Relaxed point defects in ZnMoO4 (P-1)

Each is one defect in a periodic cell, named by the atoms that it adds and removes. Nearby atoms may have rearranged, and its site needn't be the most stable one. Unless it was free, the lattice is the bulk crystal's, which may come from another functional.

Zn in place of one O atom (Mo12O47Zn13, charge -3, atomic moments summing to 0.8 μB), loosely relaxed in r2SCAN:
72
Lattice="-5.1471 -8.2396 -0.0003 -4.1528 1.6767 -9.1001 8.7619 -8.0463 -0.0199" pbc="T T T"
O 0.007 -10.139 -8.501
O -6.982 -7.563 -8.451
O -0.057 -7.257 -8.444
O -6.945 -4.282 -8.352
O -1.957 -1.99 -8.39
Zn 2.093 -4.094 -8.268
O 0.063 -3.923 -8.292
Zn -4.889 -4.265 -8.116
O -1.011 -12.827 -7.922
O -2.804 -4.547 -7.818
Mo 0.341 -11.664 -7.708
Mo -1.432 -3.4 -7.531
Mo -5.802 -7.476 -7.18
O -4.551 -8.875 -7.017
O -2.753 -10.866 -6.917
O 3.28 -8.234 -6.884
O 1.841 -5.792 -6.915
Mo 0.299 -6.734 -6.829
O -4.891 -5.945 -6.799
O -2.191 -7.802 -6.523
Zn 3.832 -6.121 -6.501
Zn -2.953 -6.045 -6.45
O -4.875 -3.009 -6.533
O -0.921 -5.498 -6.205
Mo -2.954 -9.397 -5.96
O 0.62 -11.393 -5.948
Mo 3.688 -9.505 -5.751
Zn 5.982 -7.043 -5.758
O -1.272 -2.881 -5.8
O 0.583 -8.061 -5.739
O 5.238 -8.906 -5.095
Zn -1.061 -0.955 -5.121
Zn 0.313 -9.811 -4.657
O -1.613 -9.694 -4.736
O -3.205 -5.056 -4.656
O 3.635 -4.848 -4.67
Zn 0.634 -13.041 -4.576
O -4.243 -9.326 -4.547
O 2.445 -9.573 -4.411
Zn -1.146 -4.67 -4.403
O 2.687 -12.957 -4.203
O 0.849 -4.712 -4.175
Mo -4.527 -5.118 -3.414
Mo 2.391 -4.99 -3.41
O 0.488 -11.5 -3.229
O -1.267 -6.447 -3.23
O 5.614 -6.39 -3.189
O -1.376 -0.559 -3.044
O -1.381 -3.498 -2.888
O 0.418 -8.761 -2.814
Zn -4.394 -8.664 -2.737
Zn 2.508 -8.574 -2.682
O 2.42 -6.638 -2.729
O -4.499 -6.696 -2.606
O 4.441 -11.89 -2.25
O 4.44 -8.79 -2.195
Mo -0.988 -7.812 -2.193
Mo 5.968 -7.81 -2.228
O -2.478 -8.788 -2.072
O 2.626 -3.809 -2.134
Mo 0.832 -11.162 -1.507
O 2.277 -10.08 -1.316
Mo -1.006 -2.926 -1.282
O 0.474 -1.885 -1.348
Zn -2.683 -10.558 -0.834
O -0.597 -10.49 -0.754
Zn 4.274 -10.38 -0.798
O 1.256 -12.657 -0.74
O 6.329 -10.105 -0.734
O 6.401 -7.211 -0.658
O -0.558 -7.222 -0.615
O -0.661 -4.305 -0.277

Zn in place of one Mo atom (Mo11O48Zn13, charge -4), loosely relaxed in r2SCAN:
72
Lattice="-5.1471 -8.2396 -0.0003 -4.1528 1.6767 -9.1001 8.7619 -8.0463 -0.0199" pbc="T T T"
O 0.228 -10.12 -8.619
O 0.024 -4.142 -8.561
O -1.812 -2.003 -8.588
O -6.916 -7.361 -8.387
Zn 2.107 -4.124 -8.364
O -6.919 -4.386 -8.325
Zn -4.912 -4.079 -8.282
O 0.113 -7.322 -8.169
O -2.942 -4.438 -7.923
Mo -1.409 -3.475 -7.774
O -1.039 -12.489 -7.683
Mo 0.478 -11.556 -7.651
O 2.069 -5.799 -7.204
O -3.306 -10.834 -6.947
O -5.079 -5.768 -6.885
Mo -6.587 -6.759 -6.821
O -3.119 -7.987 -6.65
O -4.935 -2.637 -6.715
Mo 0.508 -6.559 -6.604
Zn -3.146 -6.021 -6.6
O -1.214 -5.764 -6.495
O 4.005 -7.844 -6.318
O 0.723 -13.929 -6.147
Zn 3.696 -5.828 -6.135
O -1.088 -3.01 -6.086
O 0.898 -11.061 -6.015
O -6.241 -8.17 -5.861
Mo -2.981 -9.542 -5.818
O 0.816 -7.997 -5.654
Mo 4.031 -9.415 -5.535
O -1.376 -9.708 -5.175
O 0.731 -5.329 -5.027
O -3.229 -5.086 -4.737
O -3.191 -1.556 -4.691
Zn -1.12 -1.615 -4.685
Zn 0.614 -9.722 -4.635
Zn -1.102 -4.898 -4.563
O -4.132 -9.545 -4.439
O 3.624 -5.196 -4.354
O 2.746 -9.461 -4.273
Zn 0.416 -13.351 -4.18
O 2.714 -13.371 -4.197
Mo -4.486 -5.174 -3.42
Zn 1.876 -5.159 -3.437
O -1.085 -3.337 -3.369
O 0.766 -11.71 -3.2
O 5.754 -6.781 -3.204
O -1.244 -6.414 -3.192
O -1.027 -0.513 -3.032
O 0.375 -9.252 -2.776
Zn -4.1 -8.567 -2.572
Zn 2.527 -8.443 -2.461
O 1.346 -6.942 -2.534
O -4.22 -6.632 -2.452
O 4.308 -11.816 -2.409
O 1.353 -3.615 -2.261
O -2.138 -8.793 -2.205
Mo -0.573 -7.706 -2.22
Mo 6.212 -8.087 -2.144
O 4.463 -8.742 -1.976
Mo -0.523 -2.975 -1.671
Mo 0.914 -11.189 -1.5
O 6.646 -10.09 -1.26
Zn -2.645 -10.579 -1.092
O 2.265 -10.024 -1.133
O 0.542 -1.575 -1.089
O -0.653 -10.844 -0.786
O 1.443 -12.645 -0.681
Zn 4.37 -10.248 -0.697
O 6.68 -7.249 -0.718
O -0.73 -4.318 -0.575
O -0.536 -7.294 -0.538

Zn in place of one Mo atom (Mo11O48Zn13, charge -3, atomic moments summing to 0.9 μB), loosely relaxed in r2SCAN:
72
Lattice="-5.1471 -8.2396 -0.0003 -4.1528 1.6767 -9.1001 8.7619 -8.0463 -0.0199" pbc="T T T"
O 0.207 -10.13 -8.611
O -1.816 -1.996 -8.599
O 0.038 -4.153 -8.498
O -6.916 -7.355 -8.393
Zn 2.121 -4.096 -8.357
O -6.916 -4.385 -8.322
Zn -4.887 -4.099 -8.261
O 0.054 -7.34 -8.218
O -2.887 -4.482 -7.879
Mo -1.402 -3.446 -7.763
O -1.046 -12.525 -7.689
Mo 0.469 -11.572 -7.658
O 2.05 -5.815 -7.193
O -3.283 -10.806 -6.939
O -5.07 -5.764 -6.888
Mo -6.58 -6.755 -6.83
Mo 0.516 -6.628 -6.686
O -4.905 -2.675 -6.71
O -3.082 -7.958 -6.64
Zn -3.136 -6.012 -6.559
O 3.997 -7.877 -6.365
O -1.152 -5.804 -6.339
Zn 3.741 -5.874 -6.203
O 0.719 -13.942 -6.135
O -1.092 -3 -6.068
O 0.878 -11.081 -6.018
O -6.225 -8.163 -5.871
Mo -2.972 -9.515 -5.805
O 0.855 -8.018 -5.701
Mo 4.037 -9.432 -5.55
O -1.373 -9.682 -5.147
O 0.74 -5.284 -5.003
O -3.215 -5.06 -4.724
Zn -1.124 -1.59 -4.682
O -3.19 -1.537 -4.691
Zn 0.62 -9.746 -4.631
Zn -1.106 -4.871 -4.524
O -4.143 -9.513 -4.436
O 3.567 -5.242 -4.412
O 2.744 -9.479 -4.294
Zn 0.384 -13.321 -4.209
O 2.715 -13.34 -4.192
Mo -4.489 -5.161 -3.416
Zn 1.878 -5.169 -3.393
O -1.048 -3.325 -3.347
O 0.704 -11.7 -3.219
O 5.7 -6.712 -3.168
O -1.226 -6.397 -3.193
O -1.072 -0.495 -3.015
O 0.375 -9.233 -2.782
Zn -4.116 -8.561 -2.594
O 1.362 -6.93 -2.561
Zn 2.517 -8.446 -2.494
O -4.228 -6.629 -2.467
O 4.319 -11.813 -2.388
O 1.414 -3.634 -2.27
O -2.146 -8.77 -2.197
Mo 6.168 -8.043 -2.154
Mo -0.588 -7.708 -2.218
O 4.458 -8.766 -1.996
Mo -0.555 -2.952 -1.626
Mo 0.895 -11.187 -1.514
O 6.637 -10.123 -1.221
O 2.261 -10.038 -1.167
Zn -2.634 -10.591 -1.119
O 0.551 -1.582 -1.112
O -0.65 -10.816 -0.774
Zn 4.33 -10.328 -0.781
O 1.422 -12.647 -0.703
O 6.63 -7.259 -0.696
O -0.511 -7.278 -0.544
O -0.668 -4.314 -0.545

Mo in place of one O atom (Mo13O47Zn12, charge +2), loosely relaxed in r2SCAN:
72
Lattice="-5.1471 -8.2396 -0.0003 -4.1528 1.6767 -9.1001 8.7619 -8.0463 -0.0199" pbc="T T T"
O 0.383 -10.23 -8.57
O -7.281 -7.357 -8.534
O -0.085 -4.199 -8.471
O -1.868 -1.993 -8.456
O -0.052 -7.475 -8.413
Zn 1.93 -4.028 -8.34
Zn -4.832 -4.152 -8.241
O -6.879 -4.626 -8.114
O -1.074 -12.571 -7.846
O -2.912 -4.583 -7.815
Mo -1.475 -3.493 -7.684
Mo 0.464 -11.672 -7.647
Mo -6.748 -6.564 -7.109
O 1.832 -5.729 -7.095
O -3.223 -10.878 -6.871
Mo 0.393 -6.816 -6.889
O -4.747 -2.636 -6.753
O -3.009 -8.032 -6.657
O -5.089 -5.954 -6.743
Zn -3.146 -6.103 -6.482
Zn 3.696 -5.742 -6.513
O 4.022 -7.701 -6.34
O -1.043 -5.954 -6.208
O -6.571 -8.269 -6.036
O -1.119 -3.197 -5.952
O 0.74 -11.266 -5.936
Mo -2.985 -9.545 -5.768
O 0.84 -8.134 -5.847
Mo 4.047 -9.465 -5.537
Mo 5.726 -7.488 -5.336
O -1.445 -9.683 -4.962
O -3.198 -5.096 -4.7
O 3.809 -4.971 -4.693
Zn 0.769 -12.936 -4.583
Zn 0.517 -9.738 -4.623
Zn -1.071 -1.763 -4.638
O -4.273 -9.511 -4.481
Zn -1.094 -4.91 -4.462
O -3.134 -1.426 -4.506
O 2.728 -9.49 -4.349
O 0.944 -4.923 -4.278
O 2.714 -12.989 -4.142
O 5.748 -6.759 -3.544
Mo -4.462 -5.123 -3.402
Mo 2.468 -5.025 -3.436
O 0.508 -11.448 -3.235
O -1.268 -6.477 -3.187
O -1.187 -3.378 -3.182
O 0.499 -8.723 -2.859
O -1.148 -0.634 -2.877
Zn -4.3 -8.61 -2.642
O -4.396 -6.667 -2.557
O 2.536 -6.573 -2.599
Zn 2.501 -8.498 -2.518
O 4.576 -11.859 -2.292
O 2.632 -3.735 -2.284
Mo 6.08 -8.02 -2.157
Mo -0.947 -7.839 -2.173
O -2.419 -8.867 -2.145
O 4.434 -8.685 -2.053
Mo 0.824 -11.115 -1.496
Mo -0.993 -2.907 -1.474
O 2.314 -10.108 -1.31
O 0.536 -2.026 -1.326
O 6.373 -9.916 -0.983
Zn 4.296 -10.459 -0.862
Zn -2.602 -10.537 -0.803
O 6.451 -7.061 -0.802
O 1.182 -12.609 -0.705
O -0.572 -10.379 -0.729
O -0.58 -7.245 -0.593
O -0.917 -4.328 -0.488

Mo in place of one O atom (Mo13O47Zn12, charge +4), loosely relaxed in r2SCAN:
72
Lattice="-5.1471 -8.2396 -0.0003 -4.1528 1.6767 -9.1001 8.7619 -8.0463 -0.0199" pbc="T T T"
O 0.597 -10.32 -8.621
O -2.014 -2.009 -8.573
O -7.045 -7.442 -8.54
O -0.168 -4.137 -8.549
O -0.038 -7.587 -8.365
Zn 1.81 -4.001 -8.342
Zn -4.751 -3.931 -8.307
O -0.964 -12.598 -7.899
O -2.974 -4.579 -7.758
O -6.792 -4.757 -7.71
Mo -1.542 -3.446 -7.729
Mo 0.52 -11.679 -7.579
Mo -6.566 -6.666 -7.118
O 1.756 -5.721 -7.148
Mo 0.373 -6.858 -6.871
O -3.17 -10.933 -6.844
O -4.87 -6.568 -6.84
O -2.642 -8.114 -6.651
Zn 3.606 -5.779 -6.746
O -4.872 -2.586 -6.746
Zn -2.975 -6.172 -6.515
O 3.78 -7.681 -6.263
O -0.994 -5.854 -6.23
O -1.142 -3.06 -6.03
O 0.605 -11.227 -5.872
O -1.818 0.16 -5.888
Mo -2.94 -9.585 -5.749
O 0.781 -8.117 -5.737
Mo 3.888 -9.435 -5.489
Mo 5.355 -7.332 -5.094
O -1.53 -9.864 -4.758
O 4.142 -5.365 -4.83
O -3.185 -5.108 -4.755
Zn -1.165 -1.664 -4.68
O -4.363 -9.344 -4.625
O 2.69 -13.146 -4.535
Zn 0.417 -9.659 -4.49
Zn -0.99 -4.867 -4.497
O -3.251 -1.267 -4.496
Zn 0.824 -12.734 -4.401
O 1.156 -4.925 -4.382
O 2.632 -9.551 -4.263
Mo -4.536 -5.127 -3.578
Mo 2.668 -5.117 -3.558
O 5.723 -6.68 -3.351
O -1.162 -3.33 -3.29
O -1.206 -6.375 -3.18
O 0.534 -11.336 -3.135
O -1.176 -0.64 -2.86
Zn -4.296 -8.568 -2.745
O 0.477 -8.644 -2.702
O -4.458 -6.624 -2.672
O 2.582 -6.593 -2.641
O 4.344 -11.826 -2.483
O 2.859 -3.804 -2.452
Zn 2.474 -8.517 -2.386
O -2.424 -8.783 -2.157
Mo 6.081 -8.043 -2.051
Mo -0.98 -7.72 -2.116
O 4.417 -8.672 -1.974
Mo -0.95 -2.853 -1.583
Mo 0.831 -11.102 -1.369
O 0.606 -2.004 -1.431
O 2.302 -10.082 -1.155
O 6.37 -9.955 -1.026
Zn -2.576 -10.608 -0.948
Zn 4.306 -10.536 -0.882
O 1.222 -12.638 -0.685
O 6.494 -7.119 -0.688
O -0.597 -10.445 -0.605
O -0.867 -4.278 -0.612
O -0.728 -7.127 -0.503

Mo in place of one O atom (Mo13O47Zn12, charge -2), loosely relaxed in r2SCAN:
72
Lattice="-5.1471 -8.2396 -0.0003 -4.1528 1.6767 -9.1001 8.7619 -8.0463 -0.0199" pbc="T T T"
O -7.074 -4.181 -8.59
O -0.029 -9.952 -8.458
O -7.149 -7.579 -8.393
O -0.034 -7.233 -8.444
O -1.819 -2.15 -8.353
O -0.05 -4.308 -8.308
Zn 1.977 -4.018 -8.343
Zn -5.033 -4.244 -8.171
O -1.111 -12.499 -7.826
Mo 0.368 -11.486 -7.76
O -2.939 -4.661 -7.778
Mo -1.478 -3.624 -7.535
O -3.325 -10.717 -7.029
Mo 0.399 -6.664 -6.873
O 1.888 -5.643 -6.918
O -4.669 -2.657 -6.905
Mo -6.438 -7.326 -6.785
O -5.353 -5.744 -6.757
O 3.848 -7.704 -6.554
O -2.921 -7.85 -6.511
Zn -3.424 -6.024 -6.429
O -5.427 -8.783 -6.272
Zn 3.863 -5.612 -6.315
O -1.025 -5.809 -6.163
O 0.908 -11.231 -6.064
O 0.735 -8.053 -5.883
Mo -3.087 -9.476 -5.814
Mo 4.036 -9.393 -5.754
O -1.218 -3.221 -5.803
Mo 5.584 -7.349 -5.377
O -1.464 -9.723 -5.181
Zn 0.9 -13.022 -4.924
Zn 0.503 -9.744 -4.742
O 3.373 -4.456 -4.725
Zn -1.104 -1.535 -4.734
O -3.183 -1.334 -4.66
O -3.291 -5.116 -4.634
O 2.697 -9.464 -4.526
Zn -1.215 -4.89 -4.382
O -4.077 -9.739 -4.313
O 2.696 -12.877 -3.976
O 0.725 -4.885 -3.931
O 6.098 -6.958 -3.473
O 0.47 -11.45 -3.371
Mo 2.373 -4.918 -3.356
Mo -4.502 -5.167 -3.282
O -1.378 -6.538 -3.155
O -1.399 -3.443 -3.071
O 0.508 -8.689 -2.957
O 2.736 -6.591 -2.866
Zn 2.628 -8.519 -2.77
O -1.102 -0.891 -2.813
Zn -4.294 -8.745 -2.588
O -4.489 -6.785 -2.568
Mo -0.931 -7.882 -2.162
O 4.603 -11.999 -2.091
O -2.398 -8.894 -2.095
O 4.473 -8.77 -2.106
Mo 6.169 -8.07 -2.074
O 2.677 -3.809 -2.029
Mo 0.822 -11.123 -1.646
O 2.317 -10.13 -1.476
Mo -1.005 -2.921 -1.436
O 0.587 -2.112 -1.29
O 1.129 -12.617 -0.82
O -0.518 -10.319 -0.835
Zn 4.286 -10.338 -0.847
O 6.391 -9.962 -0.798
Zn -2.585 -10.59 -0.659
O 6.491 -7.062 -0.702
O -0.515 -7.258 -0.601
O -0.846 -4.369 -0.504

Mo in place of one O atom (Mo13O47Zn12, charge -4), loosely relaxed in r2SCAN:
72
Lattice="-5.1471 -8.2396 -0.0003 -4.1528 1.6767 -9.1001 8.7619 -8.0463 -0.0199" pbc="T T T"
O -0.101 -7.206 -8.659
O 0.038 -10.088 -8.383
O -7.111 -7.435 -8.438
Zn -4.867 -4.362 -8.378
O -6.868 -4.206 -8.351
O -1.837 -2.16 -8.393
Zn -2.988 -12.124 -8.332
O 0.03 -4.312 -8.317
O -0.955 -12.703 -7.922
O -2.916 -4.708 -7.871
Mo 0.446 -11.605 -7.616
Mo -1.453 -3.665 -7.597
O 1.997 -5.761 -7.209
Mo 0.402 -6.569 -7.132
Mo -6.571 -6.87 -6.893
O -4.99 -6.003 -6.948
O -3.082 -11.085 -6.693
O 4.118 -7.905 -6.679
O -5.017 -2.741 -6.715
Zn 3.884 -5.974 -6.612
Zn -3.059 -6.287 -6.43
O 0.875 -13.872 -6.271
O -1.041 -5.753 -6.319
O 0.78 -7.977 -6.158
O -2.693 -8.111 -6.125
O 0.696 -11.21 -5.893
O -1.239 -3.216 -5.876
O -6.373 -8.23 -5.837
Mo 3.986 -9.396 -5.702
Mo -3.009 -9.795 -5.426
Zn -0.125 -9.288 -5.074
O 3.847 -5.077 -4.882
O -3.279 -1.576 -4.783
O -3.204 -5.198 -4.689
Zn -1.306 -1.66 -4.644
Zn 0.717 -12.825 -4.486
O 2.717 -9.194 -4.48
O 0.972 -4.817 -4.49
Zn -1.024 -4.913 -4.436
O -4.546 -9.672 -4.316
O 2.756 -12.807 -4.153
Mo 2.507 -4.871 -3.618
Mo -1.708 -10.449 -3.538
O -1.082 -6.649 -3.467
O 5.863 -6.368 -3.468
Mo -4.469 -5.188 -3.408
O 0.181 -11.509 -3.096
O -1.249 -3.445 -3.093
O -1.382 -0.69 -2.775
O -4.562 -6.795 -2.658
Zn -4.445 -8.747 -2.588
Zn 2.655 -8.365 -2.622
O 2.799 -6.371 -2.611
Mo -0.898 -8.037 -2.391
O 0.785 -8.771 -2.253
Mo 6.037 -7.646 -2.295
O 2.406 -3.555 -2.267
O 4.71 -12.063 -2.211
O -2.532 -9.103 -2.177
O 4.571 -8.644 -2.188
Mo 0.825 -10.923 -1.464
O 2.545 -10.227 -1.512
Mo -0.972 -3.039 -1.368
O 0.402 -1.92 -1.133
Zn 4.34 -10.504 -0.829
O 6.438 -6.971 -0.756
O 1.266 -12.454 -0.665
O -0.979 -7.407 -0.72
Zn -2.612 -10.594 -0.62
O 6.353 -10.421 -0.621
O -0.508 -4.506 -0.557
O -0.56 -10.427 -0.43

Mo in place of one O atom (Mo13O47Zn12, charge +3, atomic moments summing to 0.8 μB), loosely relaxed in r2SCAN:
72
Lattice="-5.1471 -8.2396 -0.0003 -4.1528 1.6767 -9.1001 8.7619 -8.0463 -0.0199" pbc="T T T"
O 0.454 -10.29 -8.569
O -0.14 -4.189 -8.557
O -7.215 -7.392 -8.526
O -1.914 -1.979 -8.477
O -0.04 -7.525 -8.432
Zn -4.834 -4.057 -8.281
Zn 1.861 -4.014 -8.34
O -6.807 -4.67 -7.983
O -0.98 -12.661 -7.827
O -2.958 -4.555 -7.791
Mo -1.501 -3.481 -7.723
Mo 0.514 -11.712 -7.605
Mo -6.665 -6.671 -7.074
O 1.761 -5.716 -7.125
Mo 0.378 -6.866 -6.902
O -3.154 -10.951 -6.838
O -4.952 -2.559 -6.839
O -2.901 -8.095 -6.723
O -5.011 -6.153 -6.722
Zn -3.085 -6.146 -6.515
Zn 3.583 -5.742 -6.527
O 3.979 -7.646 -6.253
O -1.048 -5.999 -6.212
O -1.065 -3.224 -6
O 0.699 -11.308 -5.878
O 0.875 -8.168 -5.858
O -1.514 -0.042 -5.934
Mo -2.94 -9.572 -5.782
Mo 3.888 -9.454 -5.553
Mo 5.628 -7.565 -5.147
O -1.437 -9.695 -4.91
O -3.21 -5.081 -4.732
O 3.932 -5.07 -4.707
Zn -1.055 -1.755 -4.719
O -3.18 -1.504 -4.692
Zn 0.505 -9.713 -4.567
O -4.27 -9.469 -4.537
Zn -1.056 -4.885 -4.508
Zn 0.75 -12.808 -4.409
O 2.673 -13.039 -4.261
O 2.67 -9.541 -4.28
O 1.022 -4.906 -4.304
O 5.739 -6.746 -3.501
Mo -4.498 -5.111 -3.476
Mo 2.534 -5.022 -3.453
O -1.176 -3.339 -3.251
O -1.255 -6.41 -3.202
O 0.493 -11.357 -3.138
O -1.176 -0.62 -2.924
O 0.498 -8.659 -2.809
Zn -4.282 -8.587 -2.716
O -4.415 -6.645 -2.621
O 2.55 -6.54 -2.573
O 4.489 -11.832 -2.365
Zn 2.482 -8.467 -2.439
O 2.702 -3.712 -2.329
O -2.41 -8.824 -2.157
Mo -0.959 -7.765 -2.171
O 4.438 -8.641 -2.073
Mo 6.11 -8.069 -2.054
Mo -0.97 -2.879 -1.548
Mo 0.827 -11.067 -1.394
O 0.555 -2.001 -1.395
O 2.314 -10.055 -1.225
O 6.369 -9.902 -1.018
Zn 4.28 -10.53 -0.854
Zn -2.592 -10.52 -0.832
O 1.204 -12.584 -0.655
O 6.494 -7.056 -0.746
O -0.575 -10.363 -0.625
O -0.62 -7.178 -0.582
O -0.887 -4.304 -0.587

Mo in place of one O atom (Mo13O47Zn12, charge +1, atomic moments summing to 0.9 μB), loosely relaxed in r2SCAN:
72
Lattice="-5.1471 -8.2396 -0.0003 -4.1528 1.6767 -9.1001 8.7619 -8.0463 -0.0199" pbc="T T T"
O 0.336 -10.248 -8.581
O -7.28 -7.354 -8.546
O -0.029 -7.479 -8.382
O -0.063 -4.203 -8.449
O -1.837 -1.99 -8.449
Zn 1.959 -4.042 -8.329
O -6.857 -4.585 -8.208
Zn -4.826 -4.135 -8.234
O -1.09 -12.577 -7.851
O -2.89 -4.574 -7.827
Mo 0.472 -11.696 -7.666
Mo -1.456 -3.489 -7.673
Mo -6.74 -6.515 -7.142
O 1.85 -5.728 -7.045
O -3.221 -10.855 -6.885
Mo 0.401 -6.797 -6.858
O -5.092 -5.842 -6.751
O -4.722 -2.61 -6.785
O -2.995 -8.01 -6.649
Zn -3.169 -6.083 -6.483
Zn 3.765 -5.745 -6.5
O 3.994 -7.711 -6.371
O -1.048 -5.927 -6.212
O 0.766 -11.271 -5.964
O -6.575 -8.187 -6.015
O -1.108 -3.175 -5.941
Mo -2.971 -9.532 -5.773
O 0.815 -8.11 -5.799
Mo 4.013 -9.459 -5.533
Mo 5.681 -7.478 -5.348
O -1.428 -9.691 -4.974
Zn 0.775 -13.015 -4.661
O -3.199 -5.094 -4.689
O 3.759 -4.953 -4.669
Zn -1.087 -1.693 -4.671
Zn 0.545 -9.772 -4.622
O -4.257 -9.502 -4.49
Zn -1.106 -4.889 -4.464
O -3.143 -1.441 -4.543
O 2.68 -9.501 -4.345
O 0.917 -4.902 -4.263
O 2.713 -13.004 -4.1
O 5.647 -6.851 -3.488
Mo -4.456 -5.128 -3.383
Mo 2.439 -5.028 -3.417
O 0.513 -11.499 -3.266
O -1.242 -6.482 -3.203
O -1.202 -3.362 -3.19
O 0.501 -8.753 -2.853
O -1.144 -0.643 -2.886
Zn -4.306 -8.611 -2.641
O 2.489 -6.582 -2.58
Zn 2.529 -8.515 -2.532
O -4.375 -6.669 -2.531
O 4.584 -11.865 -2.275
O 2.618 -3.74 -2.261
O -2.414 -8.854 -2.155
Mo -0.93 -7.843 -2.182
Mo 6.077 -8.052 -2.12
O 4.417 -8.753 -2.019
Mo 0.811 -11.142 -1.527
Mo -0.976 -2.902 -1.487
O 2.294 -10.141 -1.311
O 0.557 -2.018 -1.341
O 6.394 -9.938 -0.944
Zn -2.6 -10.522 -0.79
Zn 4.294 -10.453 -0.847
O -0.579 -10.392 -0.756
O 6.42 -7.075 -0.761
O 1.16 -12.628 -0.716
O -0.55 -7.247 -0.605
O -0.861 -4.34 -0.529

Mo in place of one O atom (Mo13O47Zn12, charge +5, atomic moments summing to 0.9 μB), loosely relaxed in r2SCAN:
72
Lattice="-5.1471 -8.2396 -0.0003 -4.1528 1.6767 -9.1001 8.7619 -8.0463 -0.0199" pbc="T T T"
O 0.606 -10.364 -8.689
O -0.222 -4.123 -8.565
O -2.049 -1.962 -8.53
O -0.032 -7.589 -8.419
O -7.039 -7.441 -8.407
Zn 1.737 -3.994 -8.353
Zn -4.781 -3.982 -8.334
O -0.893 -12.659 -7.88
O -6.734 -4.762 -7.694
O -3.008 -4.537 -7.711
Mo -1.571 -3.414 -7.718
Mo 0.557 -11.695 -7.606
O 1.744 -5.749 -7.158
Mo -6.491 -6.64 -7.026
Mo 0.379 -6.906 -6.901
O -4.781 -6.603 -6.911
O -3.165 -10.978 -6.844
O -5.129 -2.605 -6.763
O -2.582 -8.155 -6.649
Zn 3.544 -5.693 -6.641
Zn -2.912 -6.197 -6.528
O -0.96 -5.896 -6.219
O 3.818 -7.648 -6.129
O -1.137 -3.065 -6.016
O 0.614 -11.197 -5.909
Mo -2.929 -9.621 -5.756
O 0.841 -8.194 -5.811
O -6.861 -7.976 -5.715
Mo 3.765 -9.443 -5.557
Mo 5.41 -7.206 -4.998
O 4.178 -5.318 -4.78
O -3.161 -5.119 -4.771
O -3.352 -1.28 -4.766
O 2.715 -13.192 -4.669
O -1.545 -9.928 -4.739
Zn -1.144 -1.64 -4.711
O -4.349 -9.349 -4.636
Zn 0.897 -12.635 -4.459
Zn 0.377 -9.653 -4.496
Zn -0.959 -4.866 -4.498
O 1.184 -4.902 -4.351
O 2.608 -9.654 -4.283
Mo -4.536 -5.141 -3.635
Mo 2.684 -5.081 -3.502
O 5.757 -6.671 -3.29
O -1.154 -3.326 -3.284
O -1.222 -6.376 -3.184
O 0.523 -11.332 -3.137
O -1.224 -0.631 -2.909
Zn -4.295 -8.569 -2.77
O 0.484 -8.632 -2.742
O -4.476 -6.629 -2.719
O 4.302 -11.827 -2.553
O 2.599 -6.573 -2.61
O 2.837 -3.782 -2.38
Zn 2.446 -8.479 -2.322
O -2.435 -8.787 -2.134
O 4.416 -8.658 -2.061
Mo -0.983 -7.728 -2.134
Mo 6.097 -8.107 -1.955
Mo -0.942 -2.865 -1.581
Mo 0.819 -11.101 -1.369
O 0.581 -1.973 -1.422
O 2.299 -10.081 -1.168
O 6.356 -9.957 -1.028
Zn 4.258 -10.598 -0.906
Zn -2.59 -10.55 -0.895
O 1.205 -12.635 -0.681
O -0.597 -10.427 -0.605
O 6.497 -7.119 -0.633
O -0.837 -4.28 -0.604
O -0.696 -7.151 -0.527

Mo in place of one O atom (Mo13O47Zn12, charge -1, atomic moments summing to 0.9 μB), loosely relaxed in r2SCAN:
72
Lattice="-5.1471 -8.2396 -0.0003 -4.1528 1.6767 -9.1001 8.7619 -8.0463 -0.0199" pbc="T T T"
O -7.048 -4.215 -8.558
O 0.009 -9.974 -8.462
O -0.034 -7.245 -8.455
O -7.124 -7.52 -8.425
O -0.056 -4.27 -8.346
Zn 1.979 -4.017 -8.341
O -1.821 -2.092 -8.33
Zn -4.999 -4.236 -8.202
O -1.108 -12.511 -7.834
Mo 0.382 -11.508 -7.756
O -2.935 -4.631 -7.796
Mo -1.473 -3.591 -7.559
O -3.321 -10.727 -6.999
Mo 0.395 -6.684 -6.882
O 1.868 -5.639 -6.935
O -4.664 -2.636 -6.897
Mo -6.397 -7.309 -6.848
O -5.289 -5.784 -6.79
O -2.942 -7.883 -6.475
O 3.845 -7.681 -6.472
Zn -3.336 -6.022 -6.438
Zn 3.808 -5.573 -6.294
O -5.497 -8.739 -6.23
O -1.04 -5.833 -6.181
O 0.9 -11.245 -6.052
O 0.749 -8.071 -5.893
Mo -3.053 -9.505 -5.774
O -1.188 -3.237 -5.819
Mo 4.049 -9.417 -5.712
Mo 5.549 -7.334 -5.39
O -1.443 -9.745 -5.134
Zn 0.851 -12.998 -4.89
Zn 0.526 -9.75 -4.737
O 3.366 -4.432 -4.705
Zn -1.069 -1.635 -4.677
O -3.126 -1.297 -4.663
O -3.282 -5.098 -4.649
O 2.719 -9.493 -4.491
Zn -1.213 -4.902 -4.388
O -4.104 -9.739 -4.305
O 2.693 -12.915 -4.035
O 0.716 -4.904 -3.931
O 6.027 -6.906 -3.487
O 0.483 -11.465 -3.353
Mo 2.361 -4.937 -3.35
Mo -4.508 -5.16 -3.311
O -1.392 -6.553 -3.176
O -1.378 -3.421 -3.084
O 0.505 -8.7 -2.959
O 2.742 -6.612 -2.892
O -1.114 -0.839 -2.809
Zn 2.586 -8.525 -2.732
Zn -4.292 -8.721 -2.575
O -4.478 -6.769 -2.579
Mo -0.937 -7.887 -2.177
O 4.57 -11.972 -2.132
O -2.397 -8.913 -2.096
O 4.467 -8.763 -2.115
Mo 6.134 -8.057 -2.109
O 2.651 -3.85 -2.005
Mo 0.825 -11.134 -1.625
O 2.31 -10.121 -1.453
Mo -1.01 -2.91 -1.435
O 0.572 -2.083 -1.279
O 1.152 -12.625 -0.804
Zn 4.277 -10.358 -0.846
O -0.527 -10.345 -0.82
O 6.378 -9.95 -0.826
Zn -2.593 -10.596 -0.701
O 6.475 -7.076 -0.733
O -0.513 -7.257 -0.62
O -0.856 -4.353 -0.498
